Relaxed crystal structures

CrSI (P21/m), relaxed in r2SCAN+rVV10:
{"group": "P2_1/m", "cell": {"a": 6.431, "b": 3.667, "c": 6.529, "beta": 96.03}, "sites": [["Cr", "2e", 0.2206, 0.25, 0.0077], ["S", "2e", 0.101, 0.75, 0.1935], ["I", "2e", 0.6098, 0.25, 0.2523]]}

CrSCl (Pmma), relaxed in r2SCAN+rVV10:
{"group": "Pmma", "cell": {"a": 5.717, "b": 3.269, "c": 6.19}, "sites": [["Cr", "2a", 0, 0, 0], ["S", "2f", 0.25, 0.5, 0.1742], ["Cl", "2e", 0.25, 0, 0.7032]]}

CrSCl (Pbcm), relaxed in r2SCAN+rVV10:
{"group": "Pbcm", "cell": {"a": 6.998, "b": 5.78, "c": 5.706}, "sites": [["Cr", "4c", 0.11, 0.25, 0], ["S", "4d", 0.1333, 0.589, 0.25], ["Cl", "4d", 0.3443, 0.0997, 0.25]]}

CrSCl (P2/c), relaxed in r2SCAN+rVV10:
{"group": "P2/c", "cell": {"a": 8.709, "b": 7.056, "c": 5.791, "beta": 102.43}, "sites": [["Cr", "2e", 0, 0.1133, 0.25], ["Cr", "4g", 0.3341, 0.1208, 0.3596], ["S", "4g", 0.1683, 0.1286, 0.9652], ["S", "2f", 0.5, 0.8888, 0.25], ["Cl", "4g", 0.1642, 0.3497, 0.4544], ["Cl", "2f", 0.5, 0.3524, 0.25]]}

CrTeI (Pmma), relaxed in r2SCAN+rVV10:
{"group": "Pmma", "cell": {"a": 6.413, "b": 3.842, "c": 7.096}, "sites": [["Cr", "2a", 0, 0, 0], ["Te", "2f", 0.25, 0.5, 0.1748], ["I", "2e", 0.25, 0, 0.6926]]}

CrS (P63/mmc), relaxed in r2SCAN+rVV10:
{"group": "P6_3/mmc", "cell": {"a": 3.503, "c": 5.926}, "sites": [["Cr", "2a", 0, 0, 0], ["S", "2c", "1/3", "2/3", 0.25]]}

CrSCl (P-3), relaxed in r2SCAN+rVV10:
{"group": "P-3", "cell": {"a": 5.983, "c": 11.176}, "sites": [["Cr", "2d", "1/3", "2/3", 0.9796], ["Cr", "2d", "1/3", "2/3", 0.2539], ["Cr", "2c", 0, 0, 0.2338], ["S", "6g", 0.3289, 0.9761, 0.1207], ["Cl", "6g", 0.6788, 0.9876, 0.3622]]}

CrOF (P-3), relaxed in r2SCAN+rVV10:
{"group": "P-3", "cell": {"a": 4.974, "c": 8.932}, "sites": [["Cr", "2d", "1/3", "2/3", 0.9769], ["Cr", "2d", "1/3", "2/3", 0.2653], ["Cr", "2c", 0, 0, 0.2369], ["O", "6g", 0.3308, 0.975, 0.1257], ["F", "6g", 0.6835, 0.9871, 0.3665]]}

CrSCl (P-31m), relaxed in r2SCAN+rVV10:
{"group": "P-31m", "cell": {"a": 5.834, "c": 11.455}, "sites": [["Cr", "2c", "1/3", "2/3", 0], ["Cr", "4h", "1/3", "2/3", 0.2461], ["S", "6k", 0.3254, 0, 0.1229], ["Cl", "6k", 0.6557, 0, 0.364]]}

Cr3S2Cl2 (P-1), relaxed in r2SCAN+rVV10:
{"group": "P-1", "cell": {"a": 3.593, "b": 3.491, "c": 11.801, "alpha": 93.58, "beta": 95.21, "gamma": 115.47}, "sites": [["Cr", "1a", 0, 0, 0], ["Cr", "2i", 0.9372, 0.9544, 0.2524], ["S", "2i", 0.6587, 0.3024, 0.1246], ["Cl", "2i", 0.2717, 0.6286, 0.372]]}

Cr5S3Cl4 (Cm), relaxed in r2SCAN+rVV10:
{"group": "Cm", "cell": {"a": 6.288, "b": 3.475, "c": 20.86, "beta": 97.38}, "sites": [["Cr", "2a", 0, 0, 0], ["Cr", "2a", 0.0065, 0, 0.1419], ["Cr", "2a", 0.0449, 0, 0.4275], ["Cr", "2a", 0.8098, 0, 0.7118], ["Cr", "2a", 0.9422, 0, 0.858], ["S", "2a", 0.2407, 0, 0.7891], ["S", "2a", 0.3418, 0, 0.0714], ["S", "2a", 0.6463, 0, 0.9283], ["Cl", "2a", 0.3926, 0, 0.3575], ["Cl", "2a", 0.4271, 0, 0.6436], ["Cl", "2a", 0.6729, 0, 0.211], ["Cl", "2a", 0.6978, 0, 0.4972]]}
